Relaxed surfaces of YPaAs2 (I41/amd)

Miller indices refer to the conventional cell with roughly a = 5.8 Å, c = 11.6 Å. A slab's termination, or an adsorbate's site, needn't be the most stable one. Unless it was free, the lattice is the bulk crystal's, which may come from another functional.

A (001) slab (8 As, 4 Pa and 4 Y atoms, net moment 3.2 μB), relaxed in RPBE:
16
Lattice="5.8404 0 0 0 5.8404 0 0 0 24.3079" pbc="T T F"
As 0 1.46 7.638
As 2.92 4.38 7.608
Pa 2.92 1.46 7.887
Y 0 4.38 7.949
Pa 0 1.46 10.66
As 2.92 1.46 10.705
Y 2.92 4.38 10.674
As 0 4.38 10.755
As 0 1.46 13.553
Y 2.92 1.46 13.634
Pa 0 4.38 13.648
As 2.92 4.38 13.603
Y 0 1.46 16.359
Pa 2.92 4.38 16.421
As 2.92 1.46 16.7
As 0 4.38 16.67

A (001) slab with H added as an adsorbate (16 As, 1 H, 8 Pa and 8 Y atoms, net moment 5.8 μB), relaxed in RPBE with the first 16 atoms held:
33
Lattice="5.8404 5.8404 0 -5.8404 5.8404 0 0 0 24.3079" pbc="T T F"
As 0 1.46 6.388
As -2.92 4.38 6.358
As 2.92 4.38 6.358
As 0 7.301 6.388
Pa -2.92 7.301 6.637
Pa 2.92 7.301 6.637
Y 0 4.38 6.699
Y 0 10.221 6.699
Pa 0 1.46 9.41
Y -2.92 4.38 9.424
Y 2.92 4.38 9.424
Pa 0 7.301 9.41
As 0 4.38 9.505
As -2.92 7.301 9.455
As 2.92 7.301 9.455
As 0 10.221 9.505
As 0 1.46 12.309
As -2.92 4.38 12.347
As 0 7.3 12.309
Pa 0.006 4.38 12.386
As 2.92 4.38 12.403
Y -2.92 7.309 12.383
Y 2.92 7.291 12.383
Pa -0.006 10.221 12.386
Y 0 1.458 15.121
Y 0 7.299 15.121
Pa -2.92 4.378 15.164
As -0.014 4.379 15.382
Pa 2.92 4.378 15.357
As -2.92 7.276 15.432
As 2.92 7.321 15.431
As 0.014 10.219 15.382
H 2.92 4.377 17.395

A (001) slab with CO added as an adsorbate (16 As, 1 C, 1 O, 8 Pa and 8 Y atoms, net moment 6.9 μB), relaxed in RPBE with the first 16 atoms held:
34
Lattice="5.8404 5.8404 0 -5.8404 5.8404 0 0 0 24.3079" pbc="T T F"
As 0 1.46 6.388
As -2.92 4.38 6.358
As 2.92 4.38 6.358
As 0 7.301 6.388
Pa -2.92 7.301 6.637
Pa 2.92 7.301 6.637
Y 0 4.38 6.699
Y 0 10.221 6.699
Pa 0 1.46 9.41
Y -2.92 4.38 9.424
Y 2.92 4.38 9.424
Pa 0 7.301 9.41
As 0 4.38 9.505
As -2.92 7.301 9.455
As 2.92 7.301 9.455
As 0 10.221 9.505
As -0.002 1.459 12.31
As -2.911 4.379 12.35
As -0.002 7.3 12.311
Pa 0.017 4.379 12.401
As 2.932 4.378 12.356
Y -2.923 7.305 12.385
Y 2.917 7.293 12.388
Pa 0.003 10.22 12.387
Y -0.014 1.458 15.123
Y -0.014 7.303 15.125
Pa -2.944 4.38 15.171
Pa 2.87 4.387 15.259
As -0.063 4.379 15.388
As -2.937 7.282 15.45
As 2.905 7.326 15.449
As -0.017 10.221 15.394
C 1.994 4.597 17.576
O 1.621 4.701 18.672

A (001) slab with CO added as an adsorbate (16 As, 1 C, 1 O, 8 Pa and 8 Y atoms, net moment 5.7 μB), relaxed in RPBE with the first 16 atoms held:
34
Lattice="5.8404 5.8404 0 -5.8404 5.8404 0 0 0 24.3079" pbc="T T F"
As 0 1.46 6.388
As -2.92 4.38 6.358
As 2.92 4.38 6.358
As 0 7.301 6.388
Pa -2.92 7.301 6.637
Pa 2.92 7.301 6.637
Y 0 4.38 6.699
Y 0 10.221 6.699
Pa 0 1.46 9.41
Y -2.92 4.38 9.424
Y 2.92 4.38 9.424
Pa 0 7.301 9.41
As 0 4.38 9.505
As -2.92 7.301 9.455
As 2.92 7.301 9.455
As 0 10.221 9.505
As 0.001 1.455 12.295
As -2.918 4.382 12.345
Pa 0.006 4.38 12.372
As 2.924 4.376 12.413
Y -2.918 7.306 12.385
As -0.005 7.3 12.371
Y 2.916 7.291 12.365
Pa -0.003 10.209 12.388
Y 0.013 1.425 15.099
Pa -2.977 4.409 15.163
As -0.129 4.296 15.275
Pa 2.782 4.485 15.338
Y 0.048 7.225 15.344
As 2.99 7.406 15.34
As -0.058 10.202 15.384
As -2.94 7.315 15.457
C 1.519 5.691 16.9
O 0.798 6.405 17.584

A (001) slab with CO added as an adsorbate (16 As, 1 C, 1 O, 8 Pa and 8 Y atoms, net moment 5.3 μB), relaxed in RPBE with the first 16 atoms held:
34
Lattice="5.8404 5.8404 0 -5.8404 5.8404 0 0 0 24.3079" pbc="T T F"
As 0 1.46 6.388
As -2.92 4.38 6.358
As 2.92 4.38 6.358
As 0 7.301 6.388
Pa -2.92 7.301 6.637
Pa 2.92 7.301 6.637
Y 0 4.38 6.699
Y 0 10.221 6.699
Pa 0 1.46 9.41
Y -2.92 4.38 9.424
Y 2.92 4.38 9.424
Pa 0 7.301 9.41
As 0 4.38 9.505
As -2.92 7.301 9.455
As 2.92 7.301 9.455
As 0 10.221 9.505
As 2.923 4.369 12.347
As 0.006 7.294 12.292
As 0.01 1.454 12.368
As -2.92 4.377 12.436
Pa 0 4.364 12.363
Y -2.916 7.285 12.386
Y 2.936 7.3 12.361
Pa 0.009 10.223 12.391
Y -0.012 7.327 15.092
Pa 2.996 4.334 15.162
As 0.15 4.467 15.253
As 2.844 7.164 15.325
Y -0.092 1.568 15.368
Pa -2.801 4.289 15.391
As 0.064 10.229 15.395
As -2.898 7.278 15.463
C -1.36 2.863 16.859
O -2.119 3.621 17.523
